Relaxed point defects in Sc4C3 (I-43d)

Each is one defect in a periodic cell, named by the atoms that it adds and removes. Nearby atoms may have rearranged, and its site needn't be the most stable one. Unless it was free, the lattice is the bulk crystal's, which may come from another functional.

C in place of one Sc atom (C25Sc31, charge -4, atomic moments summing to 0.7 μB), loosely relaxed in r2SCAN:
56
Lattice="-7.2031 -7.2031 0 -7.2031 0 -7.2031 0 -7.2031 -7.2031" pbc="T T T"
Sc -9.266 -8.718 -12.937
C -9.937 -10.856 -12.597
Sc -12.278 -12.307 -12.296
C -7.19 -5.363 -11.539
Sc -6.851 -7.557 -11.336
Sc -7.474 -10.46 -11.208
C -12.559 -9.941 -10.823
C -8.965 -8.121 -10.797
Sc -10.419 -10.471 -10.467
Sc -3.916 -7.562 -10.397
Sc -11.147 -7.545 -10.414
C -10.749 -12.612 -9.919
Sc -8.608 -5.76 -9.383
Sc -5.739 -5.065 -9.382
Sc -8.616 -13.002 -9.305
C -7.932 -10.769 -9.033
C -6.266 -7.224 -9.039
C -7.998 -3.623 -8.982
Sc -5.735 -9.383 -8.67
Sc -12.937 -9.346 -8.681
Sc -8.617 -8.656 -8.655
C -3.563 -9.055 -8.151
C -10.788 -8.983 -8.116
Sc -10.397 -3.991 -7.553
Sc -10.428 -11.13 -7.5
Sc -11.319 -6.882 -7.538
Sc -3.948 -6.834 -7.536
C -5.321 -11.582 -7.202
C -1.642 -6.947 -7.188
C -9.003 -6.332 -7.231
C -1.955 -5.609 -7.194
C -5.344 -4.605 -7.217
Sc -7.494 -11.197 -6.891
Sc -6.843 -6.85 -6.88
Sc -7.479 -4.017 -6.821
C -7.175 -9.006 -6.299
C -7.128 -2.033 -6.072
Sc -5.007 -9.384 -5.781
Sc -9.351 -8.621 -5.72
Sc -4.979 -2.162 -5.722
C -4.444 -7.23 -5.397
C -11.499 -7.218 -5.338
C -2.776 -3.496 -5.327
Sc -9.366 -5.792 -5.055
Sc -2.112 -5.76 -5.048
Sc -4.981 -5.063 -5.049
C -7.168 -5.417 -4.593
Sc -6.803 -7.542 -3.978
Sc -7.527 -10.431 -3.949
C -5.337 -2.732 -3.579
C -8.93 -8.106 -3.548
Sc -3.204 -3.212 -3.205
C -3.537 -5.382 -2.743
Sc -5.71 -5.038 -2.143
C -6.058 -7.201 -1.96
Sc -1.395 -1.471 -1.383

Sc in place of one C atom (C23Sc33, charge +1, atomic moments summing to 1.5 μB), loosely relaxed in r2SCAN:
56
Lattice="-7.2031 -7.2031 0 -7.2031 0 -7.2031 0 -7.2031 -7.2031" pbc="T T T"
Sc -9.38 -8.673 -12.941
Sc -12.466 -13.626 -12.758
C -9.811 -10.792 -12.563
Sc -11.988 -11.654 -11.876
C -7.067 -5.42 -11.612
Sc -7.52 -10.498 -11.205
Sc -6.941 -7.691 -11.06
C -12.531 -9.745 -10.858
C -9.045 -8.142 -10.75
Sc -11.226 -7.562 -10.51
Sc -4.006 -7.582 -10.417
Sc -10.279 -10.285 -10.297
C -10.809 -12.533 -9.902
Sc -8.68 -12.934 -9.437
Sc -8.643 -5.753 -9.369
Sc -5.806 -5.129 -9.337
C -7.988 -10.819 -8.996
C -8.036 -3.611 -9.013
C -6.281 -7.259 -8.946
Sc -12.924 -9.42 -8.703
Sc -5.773 -9.41 -8.673
Sc -8.58 -8.661 -8.571
C -10.749 -9.103 -8.104
C -3.63 -9.073 -8.065
Sc -11.103 -6.924 -7.778
Sc -3.971 -6.855 -7.61
Sc -10.414 -11.251 -7.533
Sc -10.48 -4.075 -7.49
C -1.854 -6.237 -7.269
C -8.981 -6.293 -7.23
C -5.411 -4.492 -7.176
Sc -7.027 -14.149 -7.147
C -5.38 -12.003 -7.109
Sc -7.507 -11.22 -6.81
Sc -6.852 -6.814 -6.83
Sc -7.575 -3.937 -6.844
C -7.185 -9.013 -6.31
C -7.16 -1.759 -6.207
Sc -5.031 -9.201 -5.849
Sc -9.361 -8.683 -5.765
Sc -5.022 -2.248 -5.828
C -4.404 -7.163 -5.446
C -2.612 -3.662 -5.378
Sc -9.348 -5.781 -5.064
Sc -2.111 -5.806 -5.066
Sc -5.029 -5.07 -5.043
C -7.181 -5.444 -4.496
Sc -7.574 -10.465 -3.979
Sc -6.881 -7.618 -3.985
C -9.044 -8.134 -3.611
C -5.374 -2.672 -3.629
Sc -3.26 -3.276 -3.243
C -3.611 -5.43 -2.651
Sc -5.778 -5.101 -2.157
C -6.249 -7.262 -1.92
Sc -1.514 -1.526 -1.506

Sc in place of one C atom (C23Sc33, charge +3, atomic moments summing to 1.5 μB), relaxed in r2SCAN:
56
Lattice="-7.2031 -7.2031 0 -7.2031 0 -7.2031 0 -7.2031 -7.2031" pbc="T T T"
Sc -14.219 -14.136 -14.291
Sc -9.399 -8.684 -12.945
Sc -12.4 -13.495 -12.561
C -9.789 -10.796 -12.58
Sc -11.872 -11.38 -11.859
C -7.068 -5.465 -11.635
Sc -7.505 -10.524 -11.216
Sc -6.973 -7.743 -11.054
C -12.539 -9.659 -10.864
C -9.075 -8.15 -10.741
Sc -11.239 -7.549 -10.509
Sc -3.97 -7.707 -10.347
C -10.874 -12.624 -10.2
Sc -10.177 -10.226 -10.21
Sc -8.705 -12.976 -9.448
Sc -8.661 -5.776 -9.377
Sc -5.82 -5.156 -9.386
C -8.06 -10.831 -9.01
C -6.291 -7.274 -8.963
C -8.034 -3.635 -9.033
Sc -12.937 -9.438 -8.693
Sc -5.792 -9.425 -8.67
Sc -8.567 -8.62 -8.518
C -10.756 -9.096 -8.076
C -3.64 -9.073 -8.084
Sc -11.133 -6.913 -7.784
Sc -3.99 -6.845 -7.602
Sc -10.404 -11.227 -7.469
Sc -10.477 -4.066 -7.504
C -1.865 -6.233 -7.293
C -9.009 -6.315 -7.228
C -5.392 -4.534 -7.213
C -5.352 -12.056 -7.071
Sc -7.564 -3.949 -6.866
Sc -7.499 -11.23 -6.811
Sc -6.864 -6.791 -6.84
C -7.192 -9.012 -6.355
C -7.19 -1.785 -6.243
Sc -5.051 -9.123 -5.902
Sc -9.349 -8.682 -5.76
Sc -5.057 -2.205 -5.82
C -4.381 -7.137 -5.458
C -2.565 -3.675 -5.366
Sc -2.12 -5.828 -5.066
Sc -5.03 -5.057 -5.05
Sc -9.314 -5.782 -5.048
C -7.169 -5.459 -4.5
Sc -7.591 -10.481 -3.988
Sc -6.878 -7.625 -3.962
C -9.027 -8.179 -3.6
C -5.381 -2.676 -3.635
Sc -3.254 -3.304 -3.247
C -3.627 -5.43 -2.652
Sc -5.794 -5.11 -2.161
C -6.278 -7.26 -1.88
Sc -1.49 -1.537 -1.477

Sc in place of one C atom (C23Sc33, charge +5), loosely relaxed in r2SCAN:
56
Lattice="-7.2031 -7.2031 0 -7.2031 0 -7.2031 0 -7.2031 -7.2031" pbc="T T T"
Sc -9.423 -8.682 -12.946
C -9.785 -10.799 -12.593
Sc -12.442 -13.432 -12.535
Sc -11.819 -11.317 -11.825
C -7.077 -5.488 -11.663
Sc -7.499 -10.527 -11.237
Sc -7.006 -7.763 -11.065
C -12.567 -9.631 -10.873
C -9.089 -8.127 -10.737
Sc -11.263 -7.56 -10.535
Sc -3.956 -7.73 -10.318
C -10.909 -12.645 -10.231
Sc -10.124 -10.19 -10.16
Sc -8.731 -12.974 -9.459
Sc -8.683 -5.78 -9.381
Sc -5.838 -5.156 -9.369
C -8.059 -10.827 -9.02
C -6.332 -7.265 -8.968
C -8.045 -3.644 -9.047
Sc -12.943 -9.443 -8.705
Sc -5.801 -9.414 -8.701
Sc -8.55 -8.616 -8.484
C -10.763 -9.106 -8.066
C -3.66 -9.076 -8.1
Sc -11.127 -6.92 -7.829
Sc -4.019 -6.846 -7.6
Sc -10.406 -11.243 -7.467
Sc -10.48 -4.072 -7.514
C -1.891 -6.247 -7.306
C -9.058 -6.332 -7.211
C -5.413 -4.519 -7.204
Sc -7.066 -14.127 -7.079
C -5.355 -12.088 -7.02
Sc -7.583 -3.934 -6.867
Sc -7.517 -11.224 -6.8
Sc -6.879 -6.773 -6.828
C -7.228 -9.009 -6.369
C -7.189 -1.77 -6.224
Sc -5.093 -9.119 -5.921
Sc -5.058 -2.262 -5.858
Sc -9.38 -8.695 -5.757
C -4.415 -7.14 -5.465
C -2.584 -3.687 -5.365
Sc -2.144 -5.836 -5.078
Sc -9.306 -5.78 -5.039
Sc -5.043 -5.076 -5.046
C -7.181 -5.463 -4.494
Sc -7.602 -10.49 -3.997
Sc -6.887 -7.633 -3.954
C -5.376 -2.603 -3.673
C -9.054 -8.156 -3.601
Sc -3.264 -3.313 -3.247
C -3.661 -5.436 -2.619
Sc -5.821 -5.137 -2.135
C -6.292 -7.268 -1.853
Sc -1.495 -1.548 -1.481

Sc in place of one C atom (C23Sc33, charge +7), loosely relaxed in r2SCAN:
56
Lattice="-7.2031 -7.2031 0 -7.2031 0 -7.2031 0 -7.2031 -7.2031" pbc="T T T"
Sc -14.189 -13.987 -14.154
Sc -9.343 -8.606 -12.988
C -9.718 -10.745 -12.645
Sc -12.258 -11.805 -12.026
C -7.077 -5.476 -11.743
Sc -7.496 -10.396 -11.196
Sc -6.974 -7.624 -11.067
C -12.548 -9.845 -10.837
C -9.087 -8.177 -10.753
Sc -11.219 -7.608 -10.558
Sc -10.326 -10.4 -10.534
C -10.885 -12.671 -10.339
Sc -3.952 -7.708 -10.031
Sc -8.697 -12.96 -9.411
Sc -8.641 -5.745 -9.339
Sc -5.778 -5.07 -9.341
C -8.008 -10.806 -9.002
C -8.075 -3.6 -9.005
C -6.457 -7.156 -8.937
Sc -12.984 -9.33 -8.659
Sc -5.879 -9.271 -8.656
Sc -8.691 -8.65 -8.599
C -3.668 -9.007 -8.06
Sc -11.139 -6.696 -8.025
C -10.888 -8.926 -7.655
Sc -10.332 -11.204 -7.474
Sc -4.015 -6.803 -7.472
Sc -10.457 -3.99 -7.51
C -1.888 -6.23 -7.257
C -5.347 -4.551 -7.169
C -9.122 -6.37 -7.133
C -5.262 -12.299 -7.043
Sc -7.497 -11.214 -6.809
Sc -6.886 -6.81 -6.824
Sc -7.588 -3.921 -6.837
C -7.115 -9.048 -6.386
C -7.072 -1.72 -6.263
Sc -5.05 -2.59 -5.965
Sc -4.996 -9.23 -5.823
Sc -9.238 -8.725 -5.831
Sc -11.75 -7.167 -5.458
C -4.439 -7.203 -5.41
C -2.518 -3.66 -5.361
Sc -2.143 -5.799 -5.023
Sc -9.234 -5.683 -4.975
Sc -4.998 -5.175 -4.989
C -7.115 -5.36 -4.42
Sc -7.592 -10.48 -3.968
Sc -6.887 -7.596 -3.987
C -9.122 -8.028 -3.68
C -5.28 -2.147 -3.744
Sc -3.259 -3.221 -3.288
C -3.665 -5.407 -2.76
Sc -5.881 -5.135 -2.154
C -6.466 -7.247 -1.873
Sc -1.451 -1.458 -1.477

Sc in place of one C atom (C23Sc33, charge -1, atomic moments summing to 1.4 μB), relaxed in r2SCAN:
56
Lattice="-7.2031 -7.2031 0 -7.2031 0 -7.2031 0 -7.2031 -7.2031" pbc="T T T"
Sc -14.228 -14.161 -14.236
Sc -9.393 -8.691 -12.951
Sc -12.364 -13.653 -12.796
C -9.832 -10.806 -12.544
Sc -12.025 -11.704 -11.901
C -7.107 -5.411 -11.692
Sc -7.543 -10.495 -11.206
Sc -6.943 -7.653 -11.092
C -12.562 -9.726 -10.834
C -9.058 -8.127 -10.766
Sc -11.229 -7.58 -10.514
Sc -3.981 -7.569 -10.406
Sc -10.321 -10.324 -10.296
C -10.79 -12.516 -9.832
Sc -8.662 -12.953 -9.396
Sc -8.668 -5.771 -9.37
Sc -5.809 -5.129 -9.361
C -8.011 -10.812 -9.002
C -6.308 -7.254 -8.96
C -8.08 -3.629 -9.031
Sc -12.964 -9.403 -8.672
Sc -5.778 -9.41 -8.664
Sc -8.593 -8.657 -8.592
C -10.771 -9.092 -8.13
C -3.632 -9.061 -8.067
Sc -11.125 -6.917 -7.785
Sc -3.968 -6.855 -7.602
Sc -10.444 -11.239 -7.537
Sc -10.482 -4.066 -7.473
C -8.984 -6.297 -7.23
C -1.862 -6.225 -7.234
C -5.423 -4.527 -7.193
C -5.388 -11.907 -7.136
Sc -7.587 -3.973 -6.861
Sc -7.517 -11.226 -6.811
Sc -6.86 -6.827 -6.832
C -7.191 -9.018 -6.312
C -7.263 -1.841 -6.309
Sc -5.042 -9.235 -5.831
Sc -9.365 -8.686 -5.765
Sc -5.057 -2.212 -5.83
C -4.444 -7.162 -5.44
C -2.656 -3.65 -5.376
Sc -9.35 -5.784 -5.052
Sc -2.141 -5.796 -5.052
Sc -5.034 -5.048 -5.039
C -7.18 -5.434 -4.493
Sc -7.567 -10.466 -3.976
Sc -6.879 -7.607 -3.973
C -9.028 -8.148 -3.61
C -5.402 -2.661 -3.63
Sc -3.276 -3.265 -3.244
C -3.636 -5.423 -2.681
Sc -5.793 -5.097 -2.142
C -6.348 -7.243 -1.878
Sc -1.491 -1.522 -1.482

Sc in place of one C atom (C23Sc33, charge -3), relaxed in r2SCAN:
56
Lattice="-7.2031 -7.2031 0 -7.2031 0 -7.2031 0 -7.2031 -7.2031" pbc="T T T"
Sc -14.265 -14.217 -14.143
Sc -12.298 -13.641 -13.001
Sc -9.408 -8.726 -12.944
C -9.815 -10.825 -12.509
Sc -12.041 -11.739 -11.923
C -7.098 -5.421 -11.789
Sc -7.543 -10.501 -11.202
Sc -6.885 -7.617 -11.076
C -12.568 -9.734 -10.807
C -9.035 -8.106 -10.772
Sc -11.224 -7.592 -10.527
Sc -4.003 -7.559 -10.443
Sc -10.339 -10.346 -10.29
C -10.792 -12.52 -9.811
Sc -8.657 -12.975 -9.38
Sc -8.674 -5.796 -9.37
Sc -5.787 -5.091 -9.34
C -8.017 -10.828 -9.009
C -8.08 -3.661 -9.049
C -6.267 -7.239 -8.95
Sc -12.971 -9.358 -8.616
Sc -5.743 -9.427 -8.648
Sc -8.583 -8.673 -8.598
C -10.747 -9.106 -8.134
C -3.602 -9.046 -8.059
Sc -11.111 -6.934 -7.786
Sc -3.969 -6.864 -7.602
Sc -10.449 -11.239 -7.52
Sc -10.443 -4.06 -7.458
C -8.953 -6.292 -7.239
C -1.874 -6.201 -7.214
C -5.416 -4.537 -7.183
C -5.365 -11.61 -7.146
Sc -7.593 -4.019 -6.866
Sc -7.522 -11.235 -6.806
Sc -6.844 -6.84 -6.824
C -7.339 -1.908 -6.424
C -7.214 -9.012 -6.317
Sc -5.079 -9.281 -5.843
Sc -9.362 -8.705 -5.76
Sc -5.087 -2.159 -5.849
C -4.473 -7.18 -5.436
C -2.649 -3.654 -5.354
Sc -9.366 -5.81 -5.061
Sc -2.14 -5.808 -5.043
Sc -5.035 -5.042 -5.018
C -7.178 -5.43 -4.497
Sc -7.566 -10.479 -3.976
Sc -6.88 -7.604 -3.949
C -9.032 -8.163 -3.616
C -5.403 -2.599 -3.635
Sc -3.278 -3.264 -3.239
C -3.656 -5.435 -2.681
Sc -5.805 -5.096 -2.076
C -6.438 -7.207 -1.848
Sc -1.474 -1.535 -1.464

Sc in place of one C atom (C23Sc33, charge +2, atomic moments summing to 2.3 μB), loosely relaxed in r2SCAN:
56
Lattice="-7.2031 -7.2031 0 -7.2031 0 -7.2031 0 -7.2031 -7.2031" pbc="T T T"
Sc -9.386 -8.683 -12.937
Sc -12.464 -13.603 -12.721
C -9.819 -10.804 -12.563
Sc -11.94 -11.558 -11.851
C -7.064 -5.446 -11.636
Sc -7.51 -10.506 -11.208
Sc -6.952 -7.712 -11.05
C -12.54 -9.731 -10.868
C -9.058 -8.139 -10.742
Sc -11.236 -7.559 -10.518
Sc -3.998 -7.606 -10.388
Sc -10.237 -10.266 -10.256
C -10.816 -12.54 -9.953
Sc -8.682 -12.938 -9.439
Sc -8.65 -5.76 -9.371
Sc -5.814 -5.139 -9.345
C -7.993 -10.818 -8.999
C -8.028 -3.617 -9.024
C -6.284 -7.26 -8.948
Sc -12.928 -9.431 -8.705
Sc -5.779 -9.411 -8.678
Sc -8.571 -8.651 -8.551
C -10.75 -9.103 -8.088
C -3.634 -9.072 -8.067
Sc -11.118 -6.92 -7.797
Sc -3.974 -6.853 -7.606
Sc -10.411 -11.251 -7.516
Sc -10.483 -4.073 -7.496
C -1.861 -6.226 -7.278
C -8.997 -6.296 -7.229
C -5.411 -4.485 -7.181
Sc -7.037 -14.147 -7.144
C -5.365 -12.03 -7.1
Sc -7.573 -3.938 -6.85
Sc -7.504 -11.226 -6.808
Sc -6.858 -6.806 -6.83
C -7.186 -9.012 -6.325
C -7.164 -1.753 -6.194
Sc -5.038 -9.174 -5.869
Sc -9.357 -8.684 -5.765
Sc -5.024 -2.234 -5.83
C -4.403 -7.154 -5.452
C -2.594 -3.666 -5.373
Sc -9.332 -5.792 -5.058
Sc -2.112 -5.813 -5.07
Sc -5.032 -5.065 -5.047
C -7.181 -5.45 -4.502
Sc -7.583 -10.475 -3.993
Sc -6.881 -7.623 -3.981
C -9.04 -8.14 -3.607
C -5.374 -2.683 -3.635
Sc -3.259 -3.282 -3.248
C -3.614 -5.434 -2.653
Sc -5.782 -5.104 -2.163
C -6.253 -7.265 -1.912
Sc -1.51 -1.533 -1.504

Sc in place of one C atom (C23Sc33, charge +4, atomic moments summing to 0.8 μB), loosely relaxed in r2SCAN:
56
Lattice="-7.2031 -7.2031 0 -7.2031 0 -7.2031 0 -7.2031 -7.2031" pbc="T T T"
Sc -14.23 -14.163 -14.286
Sc -9.413 -8.694 -12.947
Sc -12.426 -13.419 -12.598
C -9.775 -10.809 -12.581
Sc -11.795 -11.359 -11.792
C -7.074 -5.491 -11.642
Sc -7.487 -10.527 -11.24
Sc -6.982 -7.756 -11.067
C -12.546 -9.643 -10.868
C -9.072 -8.133 -10.738
Sc -11.251 -7.553 -10.519
Sc -3.941 -7.7 -10.342
C -10.871 -12.631 -10.167
Sc -10.115 -10.185 -10.172
Sc -8.7 -12.971 -9.448
Sc -8.669 -5.776 -9.385
Sc -5.829 -5.163 -9.367
C -8.043 -10.817 -9.024
C -6.307 -7.273 -8.97
C -8.029 -3.646 -9.046
Sc -12.935 -9.44 -8.707
Sc -5.78 -9.42 -8.699
Sc -8.539 -8.606 -8.492
C -10.75 -9.096 -8.056
C -3.637 -9.074 -8.095
Sc -11.139 -6.919 -7.772
Sc -3.991 -6.849 -7.598
Sc -10.404 -11.244 -7.472
Sc -10.472 -4.067 -7.512
C -1.864 -6.241 -7.299
C -9.021 -6.318 -7.224
C -5.399 -4.518 -7.201
C -5.356 -12.021 -7.046
Sc -7.582 -3.958 -6.869
Sc -7.513 -11.224 -6.814
Sc -6.857 -6.782 -6.831
C -7.212 -9.01 -6.361
C -7.214 -1.804 -6.252
Sc -5.078 -9.138 -5.913
Sc -5.072 -2.213 -5.867
Sc -9.363 -8.699 -5.754
C -4.401 -7.148 -5.46
C -2.573 -3.688 -5.368
Sc -2.123 -5.837 -5.078
Sc -9.294 -5.794 -5.043
Sc -5.027 -5.071 -5.049
C -7.161 -5.463 -4.487
Sc -7.585 -10.498 -3.998
Sc -6.875 -7.635 -3.962
C -5.365 -2.593 -3.68
C -9.036 -8.172 -3.601
Sc -3.253 -3.306 -3.252
C -3.648 -5.431 -2.622
Sc -5.808 -5.135 -2.138
C -6.284 -7.268 -1.874
Sc -1.479 -1.553 -1.48

Sc in place of one C atom (C23Sc33, charge +6, atomic moments summing to 0.5 μB), loosely relaxed in r2SCAN:
56
Lattice="-7.2031 -7.2031 0 -7.2031 0 -7.2031 0 -7.2031 -7.2031" pbc="T T T"
Sc -9.412 -8.657 -12.95
C -9.767 -10.777 -12.61
Sc -12.473 -13.558 -12.468
Sc -11.847 -11.356 -11.896
C -7.081 -5.492 -11.657
Sc -7.497 -10.513 -11.227
Sc -7.046 -7.768 -11.045
C -12.54 -9.657 -10.877
C -9.115 -8.143 -10.729
Sc -11.271 -7.554 -10.525
C -10.936 -12.687 -10.329
Sc -10.174 -10.201 -10.216
Sc -3.953 -7.776 -10.249
Sc -8.741 -12.974 -9.469
Sc -8.679 -5.775 -9.364
Sc -5.829 -5.147 -9.386
C -8.046 -10.834 -9.017
C -6.356 -7.248 -8.964
C -8.04 -3.636 -9.031
Sc -12.939 -9.434 -8.709
Sc -5.829 -9.384 -8.685
Sc -8.591 -8.63 -8.495
C -3.668 -9.064 -8.094
C -10.776 -9.086 -8.028
Sc -11.139 -6.872 -7.848
Sc -4.027 -6.831 -7.583
Sc -10.372 -11.232 -7.464
Sc -10.474 -4.061 -7.523
C -1.904 -6.234 -7.317
C -9.069 -6.355 -7.194
C -5.393 -4.494 -7.201
Sc -7.071 -14.095 -7.101
C -5.331 -12.214 -6.979
Sc -7.569 -3.912 -6.857
Sc -7.499 -11.235 -6.794
Sc -6.887 -6.776 -6.836
C -7.202 -9.025 -6.376
C -7.134 -1.717 -6.193
Sc -5.067 -9.098 -5.904
Sc -5.027 -2.323 -5.885
Sc -9.342 -8.704 -5.767
C -4.392 -7.132 -5.456
C -2.576 -3.683 -5.363
Sc -2.145 -5.829 -5.074
Sc -9.301 -5.75 -5.042
Sc -5.041 -5.09 -5.046
C -7.174 -5.448 -4.481
Sc -7.603 -10.493 -3.988
Sc -6.893 -7.632 -3.965
C -5.359 -2.513 -3.68
C -9.063 -8.162 -3.614
Sc -3.26 -3.31 -3.252
C -3.665 -5.425 -2.614
Sc -5.84 -5.142 -2.142
C -6.315 -7.268 -1.875
Sc -1.49 -1.534 -1.489

Sc in place of one C atom (C23Sc33, charge -2, atomic moments summing to 0.7 μB), relaxed in r2SCAN:
56
Lattice="-7.2031 -7.2031 0 -7.2031 0 -7.2031 0 -7.2031 -7.2031" pbc="T T T"
Sc -14.257 -14.208 -14.2
Sc -12.373 -13.602 -12.902
Sc -9.405 -8.72 -12.943
C -9.804 -10.824 -12.51
Sc -12.018 -11.7 -11.898
C -7.093 -5.414 -11.733
Sc -7.548 -10.51 -11.202
Sc -6.903 -7.64 -11.079
C -12.574 -9.719 -10.824
C -9.039 -8.102 -10.77
Sc -11.235 -7.584 -10.52
Sc -3.98 -7.562 -10.415
Sc -10.32 -10.331 -10.282
C -10.787 -12.514 -9.815
Sc -8.663 -12.96 -9.39
Sc -8.686 -5.787 -9.374
Sc -5.801 -5.123 -9.352
C -8.002 -10.817 -9.013
C -6.278 -7.254 -8.953
C -8.083 -3.661 -9.045
Sc -12.971 -9.396 -8.651
Sc -5.75 -9.433 -8.649
Sc -8.58 -8.659 -8.591
C -10.757 -9.108 -8.147
C -3.608 -9.047 -8.058
Sc -11.13 -6.961 -7.787
Sc -3.965 -6.863 -7.597
Sc -10.45 -11.247 -7.522
Sc -10.449 -4.067 -7.458
C -8.974 -6.313 -7.238
C -1.865 -6.193 -7.226
C -5.419 -4.536 -7.189
C -5.371 -11.659 -7.133
Sc -7.6 -4.016 -6.863
Sc -7.533 -11.227 -6.807
Sc -6.853 -6.837 -6.826
C -7.332 -1.895 -6.436
C -7.212 -9.013 -6.313
Sc -5.074 -9.263 -5.846
Sc -9.365 -8.693 -5.759
Sc -5.102 -2.179 -5.845
C -4.46 -7.173 -5.439
C -2.642 -3.652 -5.367
Sc -9.368 -5.808 -5.058
Sc -2.135 -5.804 -5.045
Sc -5.036 -5.049 -5.028
C -7.181 -5.437 -4.503
Sc -7.567 -10.47 -3.971
Sc -6.874 -7.602 -3.954
C -9.024 -8.154 -3.605
C -5.406 -2.619 -3.644
Sc -3.278 -3.261 -3.249
C -3.649 -5.42 -2.692
Sc -5.792 -5.086 -2.091
C -6.334 -7.218 -1.86
Sc -1.479 -1.549 -1.457

One C vacancy (C47Sc64, charge +2), relaxed in r2SCAN:
111
Lattice="7.2031 7.2031 -7.2031 7.2031 7.2031 7.2031 7.2031 -7.2031 -7.2031" pbc="T T T"
C 14.443 1.772 -11.719
C 12.594 -0.914 -10.797
C 10.805 1.806 -9.899
Sc 12.963 1.439 -9.358
Sc 15.85 2.139 -9.369
C 13.519 3.601 -9.004
Sc 15.845 5.03 -8.654
Sc 8.646 5.064 -8.64
Sc 12.959 5.758 -8.646
C 10.796 -1.815 -8.089
C 18.008 5.397 -8.11
C 10.8 5.431 -7.994
Sc 10.45 0.355 -7.567
Sc 11.175 3.231 -7.561
C 9.02 -4.622 -7.165
C 12.605 0.906 -7.208
C 9.005 2.73 -7.181
C 16.225 2.674 -7.211
Sc 7.521 -6.803 -6.868
Sc 7.553 0.366 -6.852
Sc 6.854 -3.956 -6.842
Sc 14.76 0.359 -6.847
Sc 14.061 3.233 -6.85
C 7.211 -1.797 -6.32
C 7.24 5.431 -6.29
C 14.426 5.4 -6.306
Sc 9.37 -2.127 -5.769
Sc 12.248 -1.439 -5.757
Sc 9.36 4.955 -5.811
Sc 16.578 5.048 -5.761
Sc 12.293 5.74 -5.799
Sc 19.447 5.763 -5.759
C 9.935 0 -5.403
C 11.72 3.598 -5.409
C 17.132 7.204 -5.403
Sc 9.36 -4.954 -4.995
Sc 5.051 1.444 -5.044
Sc 12.247 1.44 -5.049
Sc 9.369 2.127 -5.037
Sc 19.447 8.644 -5.047
Sc 12.291 8.666 -5.008
Sc 16.578 9.359 -5.045
C 7.21 1.797 -4.486
C 14.415 1.797 -4.51
C 14.425 9.006 -4.5
Sc 6.838 -3.252 -3.959
Sc 7.553 -0.366 -3.955
Sc 6.854 3.956 -3.964
Sc 14.055 3.952 -3.97
Sc 14.769 6.841 -3.959
Sc 7.52 6.803 -3.938
C 9.005 -2.73 -3.625
C 5.405 -0.925 -3.598
C 12.604 -0.907 -3.598
C 16.217 4.505 -3.606
C 9.02 4.619 -3.641
C 12.577 6.307 -3.624
Sc 3.966 -3.249 -3.258
Sc 11.161 3.972 -3.27
Sc 10.45 -0.355 -3.239
Sc 3.962 3.959 -3.234
Sc 10.455 6.798 -3.15
Sc 17.643 6.848 -3.242
C 10.8 8.976 -2.814
C 3.609 1.787 -2.658
C 10.796 1.815 -2.717
Sc 12.956 1.454 -2.169
Sc 15.837 2.161 -2.165
Sc 12.959 8.649 -2.16
Sc 15.846 9.377 -2.152
Sc 5.772 1.449 -2.149
Sc 8.637 2.148 -2.146
C 8.099 -0.006 -1.796
C 6.347 3.602 -1.802
C 13.551 3.601 -1.801
C 8.105 7.196 -1.796
C 15.302 7.21 -1.807
C 13.518 10.806 -1.801
Sc 15.839 5.056 -1.457
Sc 12.975 5.754 -1.454
Sc 12.962 -1.439 -1.448
Sc 8.633 5.042 -1.439
Sc 5.753 5.75 -1.434
C 10.812 5.417 -0.945
Sc 3.251 0.406 -0.453
Sc 10.44 0.356 -0.36
Sc 11.165 3.245 -0.369
Sc 3.957 3.232 -0.334
Sc 10.444 7.566 -0.333
Sc 11.169 10.453 -0.345
C 5.374 0.894 0.021
C 12.595 0.913 -0.009
C 9.013 2.698 0.003
C 12.608 8.128 -0.005
Sc 7.566 0.363 0.356
Sc 6.851 3.252 0.367
Sc 14.041 10.455 0.356
C 7.212 5.406 0.907
Sc 9.363 5.045 1.443
Sc 12.255 5.759 1.441
C 4.516 3.606 1.805
C 11.727 3.596 1.795
C 9.934 7.203 1.8
C 11.727 10.81 1.805
Sc 9.363 9.361 2.158
Sc 6.858 3.97 3.247
Sc 7.557 6.844 3.244
C 9.022 4.528 3.608
Sc 10.444 6.84 3.933
Sc 3.972 3.973 3.957
C 8.105 7.21 5.395
